Relaxed point defects in BeGeSb2 (I-42d)

Each is one defect in a periodic cell, named by the atoms that it adds and removes. Nearby atoms may have rearranged, and its site needn't be the most stable one. Unless it was free, the lattice is the bulk crystal's, which may come from another functional.

One Sb vacancy (Be12Ge12Sb23, charge +1), relaxed in r2SCAN+rVV10:
47
Lattice="2.9228 -8.7683 -5.872 2.9228 8.7683 -5.872 8.7683 -2.9228 5.872" pbc="T T T"
Be 5.874 -2.969 -8.773
Be 5.635 3.155 -8.609
Sb 7.356 -1.496 -7.492
Sb 4.386 1.584 -7.338
Sb 4.488 -4.348 -7.164
Be 2.976 -2.953 -5.897
Be 8.741 -2.912 -5.949
Ge 5.872 -0.034 -5.881
Ge 11.624 -0.011 -5.894
Be 2.933 2.919 -5.893
Be 8.763 2.91 -5.879
Ge 5.85 5.858 -5.833
Ge 5.773 -6.129 -5.557
Sb 7.481 -4.409 -4.425
Sb 4.229 -1.486 -4.404
Sb 10.012 -1.48 -4.426
Sb 7.446 1.468 -4.389
Sb 4.201 4.362 -4.401
Sb 13.323 -4.426 -4.349
Ge 5.757 -8.474 -3.233
Ge 11.669 -2.918 -2.959
Be 8.772 0.013 -2.96
Be 8.81 -5.823 -2.943
Ge 5.891 -2.918 -2.947
Be 2.997 0.006 -2.936
Ge 5.814 2.929 -2.899
Sb 10.235 -10.333 -1.493
Sb 7.302 -7.094 -1.511
Sb 10.272 -4.573 -1.46
Sb 4.415 -4.527 -1.452
Sb 1.516 -1.293 -1.491
Sb 7.364 -1.302 -1.48
Sb 10.225 1.297 -1.477
Sb 7.317 4.57 -1.491
Sb 4.4 1.257 -1.38
Be 11.467 5.606 -0.215
Ge 8.812 -2.929 0.001
Be 5.927 -0.036 -0.025
Ge 8.757 2.918 -0.007
Sb 10.362 -7.296 1.409
Sb 7.108 -4.343 1.441
Sb 10.444 -1.464 1.483
Sb 4.542 -1.386 1.459
Sb 7.159 1.44 1.49
Ge 8.743 -5.816 2.928
Be 5.831 -2.871 2.938
Ge 8.85 0.042 2.944

One Be vacancy (Be11Ge12Sb24, charge -2), relaxed in r2SCAN+rVV10:
47
Lattice="2.9228 -8.7683 -5.872 2.9228 8.7683 -5.872 8.7683 -2.9228 5.872" pbc="T T T"
Be 5.841 -2.876 -8.869
Sb 4.39 -4.189 -7.391
Sb 7.318 -1.624 -7.355
Sb 4.379 1.619 -7.35
Be 8.778 -2.92 -5.89
Ge 5.834 -0.015 -5.866
Ge 5.772 -5.847 -5.839
Sb 4.107 -7.479 -4.547
Sb 13.421 -4.231 -4.5
Sb 7.465 -4.375 -4.42
Sb 4.175 -1.471 -4.388
Sb 10.063 -1.473 -4.391
Sb 7.465 1.467 -4.39
Sb 4.231 4.401 -4.427
Ge 5.834 -8.721 -2.972
Be 2.956 -5.93 -3.002
Be 8.757 -5.844 -2.945
Ge 11.701 -2.97 -2.949
Ge 5.836 -2.929 -2.937
Be 2.876 -0.022 -2.905
Be 8.772 -0.005 -2.937
Ge 5.833 2.937 -2.916
Sb 7.315 -7.151 -1.458
Sb 4.378 -4.596 -1.488
Sb 10.206 -4.554 -1.451
Sb 7.302 -1.289 -1.46
Sb 10.229 1.31 -1.468
Sb 7.341 4.553 -1.452
Sb 1.367 -1.238 -1.359
Sb 4.339 1.308 -1.447
Sb 10.377 -10.488 -1.327
Ge 8.788 -8.818 -0.04
Be 5.855 -5.854 -0.007
Be 11.69 -5.865 -0.024
Ge 2.953 -2.894 -0.036
Ge 8.759 -2.918 0.027
Be 5.83 0.007 -0.009
Be 11.693 0.001 -0.018
Ge 8.819 2.958 0.058
Sb 10.405 -7.353 1.449
Sb 7.147 -4.416 1.5
Sb 4.593 -1.468 1.513
Sb 10.388 -1.431 1.492
Sb 7.13 1.472 1.454
Ge 8.845 -5.849 2.94
Be 5.923 -2.914 2.987
Ge 8.705 -0.006 2.957

One Be vacancy (Be11Ge12Sb24, charge -1, atomic moments summing to 0.5 μB), relaxed in r2SCAN+rVV10:
47
Lattice="2.9228 -8.7683 -5.872 2.9228 8.7683 -5.872 8.7683 -2.9228 5.872" pbc="T T T"
Be 5.828 -2.87 -8.853
Be 5.871 2.829 -8.859
Sb 4.39 -4.191 -7.37
Sb 7.309 -1.626 -7.347
Sb 4.379 1.614 -7.349
Be 8.774 -2.92 -5.886
Ge 11.72 -0.054 -5.886
Ge 5.834 -0.01 -5.863
Be 8.773 2.9 -5.872
Ge 5.788 -5.848 -5.839
Sb 4.138 -7.51 -4.565
Sb 13.4 -4.237 -4.493
Sb 7.47 -4.378 -4.412
Sb 4.184 -1.477 -4.387
Sb 10.061 -1.476 -4.389
Sb 7.458 1.467 -4.389
Sb 4.212 4.399 -4.413
Ge 5.839 -8.732 -2.947
Be 8.762 -5.847 -2.941
Ge 11.693 -2.966 -2.939
Ge 5.845 -2.927 -2.931
Be 2.914 0.031 -2.931
Be 8.774 -0.001 -2.938
Ge 5.838 2.947 -2.922
Be 8.808 5.819 -2.914
Sb 7.324 -7.15 -1.459
Sb 4.372 -4.591 -1.498
Sb 7.308 -1.286 -1.459
Sb 10.218 1.305 -1.455
Sb 10.329 -10.49 -1.413
Sb 10.207 -4.56 -1.449
Sb 1.433 -1.225 -1.425
Sb 4.366 1.32 -1.447
Sb 7.329 4.55 -1.447
Be 11.688 -5.861 -0.012
Ge 2.937 -2.897 0.008
Ge 8.758 -2.921 0.018
Be 5.843 0.007 -0.01
Be 11.695 0.006 -0.018
Ge 8.806 2.957 0.06
Sb 10.418 -7.342 1.464
Sb 7.136 -4.419 1.477
Sb 4.591 -1.45 1.507
Sb 10.387 -1.428 1.474
Sb 7.127 1.467 1.463
Ge 8.805 -5.846 2.957
Ge 8.728 0.004 2.952

One Ge vacancy (Be12Ge11Sb24, charge -2, atomic moments summing to 1 μB), relaxed in r2SCAN+rVV10:
47
Lattice="2.9228 -8.7683 -5.872 2.9228 8.7683 -5.872 8.7683 -2.9228 5.872" pbc="T T T"
Be 5.88 -2.865 -8.753
Ge 8.756 -0.068 -8.784
Be 5.812 2.895 -8.801
Sb 4.399 -4.189 -7.315
Sb 7.16 -1.425 -7.197
Sb 4.514 1.529 -7.24
Ge 5.86 -5.848 -5.861
Be 8.689 -2.872 -5.9
Be 8.71 2.823 -5.887
Be 2.953 2.895 -5.882
Ge 5.839 5.82 -5.862
Be 2.987 -2.821 -5.849
Sb 4.487 -1.263 -4.545
Sb 7.303 1.298 -4.528
Sb 4.231 -7.328 -4.387
Sb 7.471 -4.358 -4.38
Sb 13.316 -4.365 -4.382
Sb 10.054 -1.46 -4.426
Sb 4.193 4.385 -4.367
Be 8.79 -5.846 -2.952
Ge 5.752 -2.915 -2.966
Be 2.969 -0.08 -3.003
Be 8.726 -0.008 -2.992
Ge 5.866 2.88 -2.981
Ge 11.716 -2.844 -2.899
Ge 11.691 2.903 -2.937
Be 8.752 5.832 -2.947
Sb 10.223 -10.399 -1.464
Sb 7.316 -7.143 -1.492
Sb 4.365 -4.595 -1.454
Sb 10.25 -4.543 -1.469
Sb 1.478 -1.303 -1.479
Sb 7.302 -1.336 -1.502
Sb 4.369 1.281 -1.489
Sb 10.208 1.255 -1.489
Sb 7.248 4.578 -1.48
Ge 8.79 -8.735 0.014
Ge 8.736 -2.955 0.009
Be 0.016 -0.009 -0.011
Be 5.859 -0.014 -0.049
Ge 8.765 2.947 -0.013
Sb 4.569 -1.461 1.446
Sb 10.461 -7.254 1.468
Sb 7.084 -4.454 1.474
Sb 10.409 -1.49 1.467
Sb 7.145 1.444 1.45
Ge 8.791 -0.002 2.939

One Ge vacancy (Be12Ge11Sb24, charge -1, atomic moments summing to 0.5 μB), relaxed in r2SCAN+rVV10:
47
Lattice="2.9228 -8.7683 -5.872 2.9228 8.7683 -5.872 8.7683 -2.9228 5.872" pbc="T T T"
Be 5.827 -2.881 -8.796
Ge 8.753 -0.024 -8.8
Be 5.844 2.89 -8.81
Sb 4.39 -4.193 -7.324
Sb 7.14 -1.468 -7.301
Sb 4.575 1.47 -7.278
Ge 5.866 -5.83 -5.869
Be 8.666 -2.838 -5.866
Be 2.979 2.844 -5.859
Be 8.698 2.819 -5.865
Ge 5.836 5.823 -5.861
Be 2.996 -2.816 -5.847
Sb 4.504 -1.267 -4.54
Sb 7.287 1.301 -4.488
Sb 4.232 -7.313 -4.419
Sb 13.297 -4.367 -4.42
Sb 7.471 -4.35 -4.374
Sb 10.058 -1.433 -4.423
Sb 4.205 4.363 -4.381
Be 2.978 -0.069 -2.994
Be 8.737 -0.007 -2.968
Be 8.789 -5.841 -2.942
Ge 5.767 -2.907 -2.946
Ge 11.711 -2.856 -2.918
Ge 5.863 2.89 -2.95
Ge 11.7 2.902 -2.934
Be 8.746 5.836 -2.942
Sb 10.219 -10.399 -1.471
Sb 7.31 -7.132 -1.472
Sb 10.25 -4.534 -1.462
Sb 1.486 -1.303 -1.482
Sb 7.304 -1.322 -1.485
Sb 10.226 1.246 -1.492
Sb 4.368 1.285 -1.479
Sb 7.239 4.599 -1.474
Sb 4.369 -4.592 -1.448
Ge 8.801 -8.731 0.011
Ge 8.728 -2.957 0.013
Be 0.014 -0.006 -0.027
Be 5.855 -0.009 -0.036
Ge 8.752 2.931 -0.015
Sb 10.466 -7.261 1.478
Sb 7.078 -4.457 1.484
Sb 4.558 -1.462 1.453
Sb 10.4 -1.5 1.47
Sb 7.136 1.444 1.46
Ge 8.788 -0.002 2.939

One Ge vacancy (Be12Ge11Sb24, charge -3, atomic moments summing to 0.5 μB), relaxed in r2SCAN+rVV10:
47
Lattice="2.9228 -8.7683 -5.872 2.9228 8.7683 -5.872 8.7683 -2.9228 5.872" pbc="T T T"
Be 5.816 2.875 -8.758
Be 5.863 -2.875 -8.748
Ge 8.731 -0.087 -8.743
Sb 4.371 -4.204 -7.326
Sb 7.087 -1.455 -7.159
Sb 4.573 1.451 -7.177
Ge 5.851 -5.867 -5.887
Be 8.667 -2.872 -5.879
Be 2.999 2.903 -5.887
Ge 5.851 5.82 -5.858
Be 2.928 -2.88 -5.847
Ge 11.691 0.005 -5.835
Be 8.762 2.847 -5.827
Sb 4.435 -1.36 -4.633
Sb 7.274 1.344 -4.584
Sb 4.234 -7.332 -4.371
Sb 7.448 -4.384 -4.384
Sb 13.301 -4.355 -4.362
Sb 10.007 -1.455 -4.397
Sb 4.208 4.39 -4.353
Be 8.774 -5.87 -2.959
Ge 5.724 -2.92 -2.987
Be 3.005 -0.09 -3.047
Be 8.722 0.088 -3.022
Ge 5.941 2.923 -2.991
Ge 11.703 -2.822 -2.883
Sb 7.291 -1.301 -1.554
Sb 10.231 -10.401 -1.457
Sb 7.312 -7.152 -1.475
Sb 10.225 -4.558 -1.488
Sb 1.509 -1.282 -1.479
Sb 4.399 1.303 -1.536
Sb 10.237 1.28 -1.481
Sb 4.395 -4.609 -1.426
Sb 7.257 4.621 -1.444
Be 5.851 -0.009 -0.069
Ge 8.739 -2.92 -0.028
Be 0.022 -0.015 -0.001
Ge 8.773 2.957 -0.012
Sb 10.431 -1.488 1.438
Sb 7.146 1.436 1.438
Sb 10.443 -7.293 1.49
Sb 7.116 -4.414 1.464
Sb 4.567 -1.445 1.458
Ge 8.788 -5.835 2.935
Be 5.844 -2.925 2.933
Ge 8.797 -0.019 2.92

One interstitial Sb atom (Be12Ge12Sb25, charge +1), loosely relaxed in r2SCAN+rVV10:
49
Lattice="2.9228 -8.7683 -5.872 2.9228 8.7683 -5.872 8.7683 -2.9228 5.872" pbc="T T T"
Sb 5.377 1.342 -10.459
Be 5.865 -2.982 -8.837
Ge 8.929 -0.076 -8.656
Sb 7.281 -1.665 -7.363
Sb 4.388 -4.184 -7.348
Sb 4.425 1.583 -7.324
Ge 6.072 -5.685 -6.022
Be 2.96 -2.877 -5.887
Be 8.847 -2.845 -5.938
Ge 5.916 0.001 -5.85
Ge 5.833 5.872 -5.796
Sb 13.167 -4.67 -4.446
Sb 7.64 -4.272 -4.406
Sb 4.256 -1.451 -4.403
Sb 10.121 -1.458 -4.431
Sb 7.556 1.462 -4.403
Sb 4.198 4.333 -4.414
Sb 4.99 -6.712 -3.909
Be 8.768 -5.87 -2.957
Ge 11.693 -2.989 -2.958
Be 2.964 0.017 -2.973
Be 8.828 -0.025 -2.974
Ge 5.875 2.898 -2.983
Ge 5.893 -2.922 -2.941
Be 8.729 5.77 -2.95
Be 2.911 -5.628 -2.828
Sb 10.182 -10.361 -1.561
Sb 10.215 -4.592 -1.464
Sb 1.56 -1.265 -1.467
Sb 7.356 -1.28 -1.493
Sb 4.438 1.249 -1.498
Sb 10.251 1.284 -1.508
Sb 7.301 4.515 -1.473
Sb 7.369 -7.083 -1.379
Sb 4.421 -4.488 -1.354
Be 11.431 5.372 -0.224
Be 11.708 0.003 -0.057
Be 5.887 -5.828 0.02
Ge 8.774 -2.927 -0.013
Be 5.835 -0.098 -0.033
Ge 8.61 2.733 -0.045
Ge 8.863 -8.689 0.065
Sb 10.452 -1.477 1.418
Sb 10.431 -7.136 1.53
Sb 7.129 -4.34 1.476
Sb 4.601 -1.488 1.507
Sb 7.026 1.334 1.489
Ge 8.825 -0.004 2.886
Ge 8.752 -5.746 2.951

One interstitial Sb atom (Be12Ge12Sb25, charge +3), loosely relaxed in r2SCAN+rVV10:
49
Lattice="2.9228 -8.7683 -5.872 2.9228 8.7683 -5.872 8.7683 -2.9228 5.872" pbc="T T T"
Be 5.925 -2.892 -8.792
Sb 4.402 1.645 -7.376
Sb 7.28 -1.559 -7.312
Sb 4.388 -4.273 -7.215
Be 8.7 -2.879 -5.875
Ge 5.815 0.042 -5.855
Ge 5.905 -5.88 -5.805
Ge 11.674 0.031 -5.824
Sb 4.211 -7.297 -4.361
Sb 7.533 -4.39 -4.389
Sb 13.29 -4.248 -4.437
Sb 4.241 -1.493 -4.404
Sb 10.047 -1.463 -4.414
Sb 7.514 1.457 -4.417
Sb 4.462 4.411 -4.431
Ge 5.869 -2.957 -2.958
Be 8.705 -0.076 -2.984
Be 8.756 5.827 -2.961
Ge 5.859 -8.742 -2.921
Be 8.784 -5.864 -2.928
Be 2.934 -5.819 -2.941
Ge 11.631 -2.897 -2.898
Be 2.988 -0.068 -2.923
Ge 5.88 2.813 -2.884
Sb 10.14 1.361 -1.627
Sb 7.142 4.682 -1.565
Sb 7.322 -7.123 -1.453
Sb 4.408 -4.568 -1.476
Sb 10.224 -4.584 -1.461
Sb 1.473 -1.268 -1.469
Sb 7.285 -1.309 -1.487
Sb 4.365 1.246 -1.436
Sb 10.102 -10.52 -1.327
Ge 8.717 -2.963 -0.055
Ge 3.052 -2.822 -0.075
Be 11.713 -0.02 -0.061
Ge 8.631 3.079 -0.137
Be 5.858 -5.844 -0.012
Be 11.683 -5.817 0.005
Be 0.08 0.039 -0.013
Be 5.874 -0.02 -0.036
Sb 10.336 1.464 1.444
Sb 10.431 -7.297 1.472
Sb 7.119 -4.392 1.462
Sb 10.364 -1.606 1.499
Sb 4.594 -1.403 1.504
Sb 7.114 1.414 1.484
Ge 8.815 -5.794 2.896
Ge 8.667 -0.165 3.095

One interstitial Sb atom (Be12Ge12Sb25, charge -1), loosely relaxed in r2SCAN+rVV10:
49
Lattice="2.9228 -8.7683 -5.872 2.9228 8.7683 -5.872 8.7683 -2.9228 5.872" pbc="T T T"
Be 5.89 -2.958 -8.802
Sb 7.332 -1.606 -7.362
Sb 4.383 1.647 -7.356
Sb 4.469 -4.175 -7.271
Ge 5.921 -5.839 -5.87
Be 8.816 -2.868 -5.933
Ge 5.861 0.025 -5.885
Ge 5.848 5.838 -5.854
Be 2.956 2.877 -5.831
Be 3 8.696 -5.826
Sb 9.578 -6.544 -4.914
Sb 4.211 -1.517 -4.477
Sb 4.244 -7.313 -4.429
Sb 7.517 -4.301 -4.399
Sb 10.099 -1.454 -4.426
Sb 7.516 1.479 -4.413
Sb 4.213 4.362 -4.408
Sb 13.408 -4.375 -4.338
Ge 5.728 -3.028 -3.053
Ge 5.9 -8.762 -2.985
Be 2.922 -5.876 -2.973
Be 8.742 -0.047 -2.976
Ge 5.898 2.98 -2.958
Be 8.713 -5.731 -2.858
Ge 11.71 -2.941 -2.935
Be 3.011 -0.25 -2.893
Ge 11.569 2.796 -2.844
Sb 7.216 -1.409 -1.657
Sb 7.357 4.801 -1.66
Sb 4.339 1.305 -1.609
Sb 7.342 -7.149 -1.475
Sb 4.341 -4.609 -1.463
Sb 10.256 -4.594 -1.474
Sb 1.436 -1.371 -1.486
Sb 10.272 -10.534 -1.377
Sb 10.014 1.128 -1.236
Be 5.816 0.034 -0.205
Ge 8.786 3.217 -0.118
Ge 8.845 -8.776 -0.014
Be 11.669 -5.886 -0.026
Be 5.878 -5.847 -0.033
Ge 8.818 -2.885 -0.013
Sb 8.025 -0.101 1.046
Sb 4.625 -1.386 1.343
Sb 7.194 -4.402 1.435
Sb 10.396 -7.289 1.506
Sb 10.7 -1.645 1.57
Be 5.963 -2.803 2.755
Ge 9.163 -0.308 3.289

One interstitial Sb atom (Be12Ge12Sb25, charge -3), loosely relaxed in r2SCAN+rVV10:
49
Lattice="2.9228 -8.7683 -5.872 2.9228 8.7683 -5.872 8.7683 -2.9228 5.872" pbc="T T T"
Be 5.774 -0.122 -11.583
Be 5.831 -3.064 -8.787
Sb 4.545 1.639 -7.538
Sb 7.327 -1.718 -7.374
Sb 4.499 -4.155 -7.077
Be 3.111 2.892 -6.089
Ge 5.864 -0.025 -5.954
Be 8.843 -2.95 -5.933
Ge 6.065 -5.8 -5.787
Be 2.992 -2.825 -5.764
Ge 11.652 0.039 -5.751
Sb 4.293 -7.313 -4.473
Sb 7.514 1.474 -4.48
Sb 4.184 4.362 -4.512
Sb 10.009 -1.487 -4.365
Sb 13.309 -4.505 -4.312
Sb 7.681 -4.366 -4.29
Sb 4.135 -1.219 -4.333
Be 3.045 -5.817 -3.078
Ge 5.832 -2.899 -3.139
Ge 5.871 -8.789 -2.954
Be 8.709 -0.018 -2.968
Ge 5.858 2.962 -3.023
Be 8.834 -5.957 -2.927
Ge 11.685 -2.977 -2.927
Ge 11.594 2.893 -2.885
Be 2.037 0.814 -2.57
Sb 4.201 1.33 -1.702
Sb 7.367 4.738 -1.673
Sb 7.232 -1.32 -1.587
Sb 7.324 -7.139 -1.464
Sb 10.314 -4.765 -1.525
Sb 4.405 -4.511 -1.537
Sb 1.338 -1.234 -1.458
Sb 10.138 1.179 -1.391
Sb 10.116 -10.488 -1.193
Be 5.676 0.046 -0.327
Ge 8.814 -3.026 -0.212
Be 5.859 -5.791 -0.054
Ge 2.927 -2.85 -0.055
Ge 8.714 3.061 -0.14
Sb 10.934 -1.912 0.949
Sb 6.754 1.773 1.007
Sb 8.416 -0.395 1.348
Sb 7.168 -4.348 1.423
Sb 4.634 -1.349 1.354
Sb 10.412 -7.235 1.506
Be 5.967 -2.761 2.802
Ge 9.339 -0.544 3.759

One interstitial Sb atom (Be12Ge12Sb25, charge +2, atomic moments summing to 0.4 μB), loosely relaxed in r2SCAN+rVV10:
49
Lattice="2.9228 -8.7683 -5.872 2.9228 8.7683 -5.872 8.7683 -2.9228 5.872" pbc="T T T"
Be 5.937 -2.867 -8.791
Sb 4.404 1.665 -7.382
Sb 7.296 -1.574 -7.3
Sb 4.413 -4.243 -7.226
Be 8.71 -2.89 -5.864
Ge 5.81 0.04 -5.86
Be 2.953 2.878 -5.933
Ge 5.895 -5.88 -5.81
Ge 11.66 0.012 -5.831
Sb 4.204 -7.305 -4.366
Sb 7.527 -4.393 -4.384
Sb 13.29 -4.256 -4.419
Sb 4.222 -1.493 -4.404
Sb 10.013 -1.449 -4.403
Sb 7.504 1.462 -4.408
Sb 4.462 4.414 -4.438
Be 2.939 -5.814 -2.952
Ge 5.867 -2.942 -2.956
Be 8.692 -0.06 -2.976
Be 8.749 5.82 -2.977
Ge 5.861 -8.743 -2.917
Be 8.794 -5.866 -2.935
Ge 11.626 -2.877 -2.906
Be 2.977 -0.057 -2.929
Ge 5.871 2.828 -2.871
Sb 10.162 1.321 -1.616
Sb 7.152 4.703 -1.564
Sb 7.327 -7.114 -1.456
Sb 4.411 -4.569 -1.482
Sb 10.229 -4.586 -1.467
Sb 1.467 -1.254 -1.475
Sb 7.289 -1.299 -1.475
Sb 4.36 1.233 -1.43
Sb 10.089 -10.544 -1.333
Ge 3.05 -2.813 -0.08
Ge 8.642 3.07 -0.141
Be 5.846 -5.857 -0.016
Be 11.682 -5.822 0
Ge 8.712 -2.976 -0.041
Be 0.061 0.025 -0.008
Be 5.878 -0.006 -0.029
Sb 10.398 1.468 1.442
Sb 10.424 -7.302 1.459
Sb 7.1 -4.413 1.462
Sb 10.366 -1.602 1.49
Sb 4.606 -1.397 1.499
Sb 7.124 1.412 1.489
Ge 8.807 -5.805 2.899
Ge 8.671 -0.16 3.105

Sb in place of one Be atom (Be11Ge12Sb25, charge +3), loosely relaxed in r2SCAN+rVV10:
48
Lattice="2.9228 -8.7683 -5.872 2.9228 8.7683 -5.872 8.7683 -2.9228 5.872" pbc="T T T"
Sb 5.841 0.007 -11.734
Be 5.903 -2.973 -8.77
Be 5.8 2.98 -8.762
Ge 8.833 -0.055 -8.728
Sb 4.378 -4.198 -7.304
Sb 7.281 -1.63 -7.304
Sb 4.402 1.64 -7.322
Ge 5.948 -5.783 -5.922
Be 8.765 -2.917 -5.888
Ge 5.85 0.021 -5.852
Ge 11.65 0.049 -5.808
Ge 5.867 5.77 -5.805
Sb 7.513 -4.349 -4.368
Sb 4.227 -1.474 -4.422
Sb 10.022 -1.467 -4.409
Sb 7.491 1.47 -4.404
Sb 4.18 4.339 -4.392
Sb 4.436 -7.099 -4.199
Sb 13.099 -4.585 -4.206
Be 8.753 -0.004 -2.954
Be 2.98 0.051 -2.999
Ge 5.85 2.914 -2.957
Ge 11.606 2.857 -3.005
Be 8.706 5.767 -3.01
Be 8.786 -5.846 -2.948
Ge 5.846 -2.908 -2.932
Ge 11.615 -2.86 -2.866
Sb 10.029 -10.215 -1.681
Sb 1.637 -1.485 -1.667
Sb 7.335 -7.105 -1.456
Sb 7.306 -1.281 -1.476
Sb 10.22 1.243 -1.469
Sb 4.407 1.277 -1.478
Sb 7.267 4.572 -1.484
Sb 4.407 -4.554 -1.449
Sb 10.19 -4.558 -1.437
Ge 8.696 2.873 -0.095
Be 5.844 -5.866 -0.021
Be 11.681 -5.821 -0.012
Ge 8.741 -2.911 -0.004
Be 5.852 -0.009 -0.029
Be 11.692 -0.016 -0.018
Sb 7.115 -4.392 1.427
Sb 10.402 -1.476 1.44
Sb 4.558 -1.447 1.444
Sb 7.101 1.459 1.45
Sb 10.427 -7.29 1.458
Ge 8.833 0.066 2.862

Sb in place of one Be atom (Be11Ge12Sb25, charge +1), loosely relaxed in r2SCAN+rVV10:
48
Lattice="2.9228 -8.7683 -5.872 2.9228 8.7683 -5.872 8.7683 -2.9228 5.872" pbc="T T T"
Be 5.887 -2.98 -8.798
Be 5.807 2.981 -8.754
Ge 8.841 -0.04 -8.727
Sb 4.397 -4.162 -7.309
Sb 7.263 -1.663 -7.334
Sb 4.402 1.63 -7.343
Ge 5.971 -5.764 -5.93
Be 8.773 -2.9 -5.913
Ge 5.859 0.001 -5.866
Sb 2.94 -8.721 -5.82
Ge 11.637 0.099 -5.815
Ge 5.862 5.775 -5.787
Sb 7.549 -4.318 -4.383
Sb 4.208 -1.465 -4.419
Sb 10.015 -1.458 -4.433
Sb 7.504 1.457 -4.41
Sb 4.146 4.324 -4.419
Sb 4.514 -6.998 -4.155
Sb 13.077 -4.642 -4.24
Be 8.78 -5.837 -2.962
Be 2.972 0.038 -2.995
Be 8.755 -0.021 -2.961
Ge 5.837 2.905 -2.964
Ge 11.646 2.877 -2.981
Be 8.727 5.785 -2.992
Ge 5.838 -2.921 -2.926
Ge 11.619 -2.889 -2.9
Sb 9.994 -10.178 -1.658
Sb 1.673 -1.471 -1.62
Sb 7.313 -7.038 -1.466
Sb 7.314 -1.275 -1.475
Sb 4.403 1.248 -1.468
Sb 10.211 1.226 -1.482
Sb 7.279 4.571 -1.496
Sb 4.394 -4.585 -1.429
Sb 10.194 -4.574 -1.449
Ge 8.665 2.838 -0.096
Be 5.843 -5.85 -0.007
Be 11.683 -5.823 -0.011
Ge 8.733 -2.927 0
Be 5.84 -0.046 -0.028
Be 11.676 -0.049 -0.035
Sb 10.402 -1.493 1.449
Sb 10.45 -7.294 1.465
Sb 7.103 -4.394 1.459
Sb 4.578 -1.47 1.456
Sb 7.054 1.428 1.459
Ge 8.816 0.07 2.877

Be in place of one Sb atom (Be13Ge12Sb23, charge +1), loosely relaxed in r2SCAN+rVV10:
48
Lattice="2.9228 -8.7683 -5.872 2.9228 8.7683 -5.872 8.7683 -2.9228 5.872" pbc="T T T"
Ge 8.584 0.038 -8.865
Be 5.861 -2.944 -8.8
Be 5.64 3.084 -8.636
Sb 4.382 -4.207 -7.349
Sb 7.305 -1.662 -7.328
Sb 4.372 1.55 -7.33
Be 8.737 -2.976 -5.878
Ge 11.613 -0.01 -5.862
Be 2.934 2.921 -5.879
Ge 5.651 -5.932 -5.842
Ge 5.86 -0.034 -5.846
Ge 5.872 5.848 -5.821
Be 4.705 -7.479 -4.577
Sb 7.393 -4.444 -4.431
Sb 4.179 -1.477 -4.413
Sb 10.003 -1.492 -4.39
Sb 7.468 1.477 -4.398
Sb 4.215 4.371 -4.4
Sb 13.349 -4.372 -4.35
Be 8.717 -5.87 -2.978
Ge 5.829 -2.925 -2.964
Be 2.957 0.029 -2.958
Ge 11.639 -2.949 -2.942
Be 8.75 0.005 -2.944
Ge 5.85 2.941 -2.924
Be 8.78 5.853 -2.906
Sb 7.257 -7.162 -1.519
Sb 4.393 -4.553 -1.46
Sb 10.16 -4.579 -1.478
Sb 7.275 -1.28 -1.476
Sb 4.358 1.332 -1.451
Sb 10.245 1.29 -1.467
Sb 7.328 4.567 -1.451
Sb 10.243 -10.33 -1.444
Sb 1.545 -1.258 -1.443
Be 11.678 -5.842 -0.052
Be 11.577 5.736 -0.104
Be 5.863 -5.858 -0.012
Ge 8.746 -2.902 -0.008
Be 5.812 0.011 -0.026
Ge 8.789 2.922 -0.005
Sb 10.394 -7.308 1.404
Sb 7.122 1.469 1.445
Sb 7.121 -4.366 1.465
Sb 10.391 -1.456 1.468
Sb 4.547 -1.402 1.509
Ge 8.769 0.039 2.909
Ge 8.774 -5.813 2.959

Be in place of one Sb atom (Be13Ge12Sb23, charge -1), loosely relaxed in r2SCAN+rVV10:
48
Lattice="2.9228 -8.7683 -5.872 2.9228 8.7683 -5.872 8.7683 -2.9228 5.872" pbc="T T T"
Be 5.849 -2.917 -8.799
Be 5.753 2.878 -8.813
Sb 7.332 -1.589 -7.373
Sb 4.436 -4.259 -7.314
Sb 4.373 1.59 -7.336
Be 2.944 -2.948 -5.908
Be 8.741 -2.926 -5.899
Ge 5.843 -0.029 -5.856
Ge 11.655 -0.014 -5.904
Be 2.907 -8.606 -5.76
Ge 5.673 -5.991 -5.711
Be 4.446 -7.508 -4.594
Sb 7.44 -4.414 -4.46
Sb 13.364 -4.338 -4.401
Sb 4.185 -1.482 -4.391
Sb 10.032 -1.478 -4.406
Sb 7.457 1.472 -4.394
Sb 4.201 4.383 -4.413
Ge 5.667 -8.601 -3.067
Be 8.741 -5.844 -2.966
Ge 5.859 -2.94 -2.959
Ge 11.666 -2.949 -2.944
Be 2.93 0.012 -2.917
Be 8.762 -0.002 -2.945
Ge 5.819 2.928 -2.918
Sb 10.207 -10.425 -1.469
Sb 7.284 -7.164 -1.513
Sb 4.379 -4.599 -1.517
Sb 10.206 -4.585 -1.469
Sb 7.296 -1.292 -1.465
Sb 10.22 1.319 -1.468
Sb 7.307 4.563 -1.464
Sb 1.446 -1.19 -1.383
Sb 4.351 1.318 -1.422
Be 5.858 -5.874 -0.033
Ge 2.912 -2.915 -0.012
Ge 8.76 -2.931 0
Be 5.824 -0.018 -0.013
Be 11.675 0.005 -0.011
Ge 8.77 2.947 0.033
Sb 10.417 -7.345 1.425
Sb 7.115 -4.402 1.457
Sb 10.389 -1.457 1.484
Sb 4.498 -1.419 1.49
Sb 7.116 1.448 1.464
Be 5.829 -2.925 2.916
Ge 8.805 -5.813 2.96
Ge 8.753 0.013 2.954
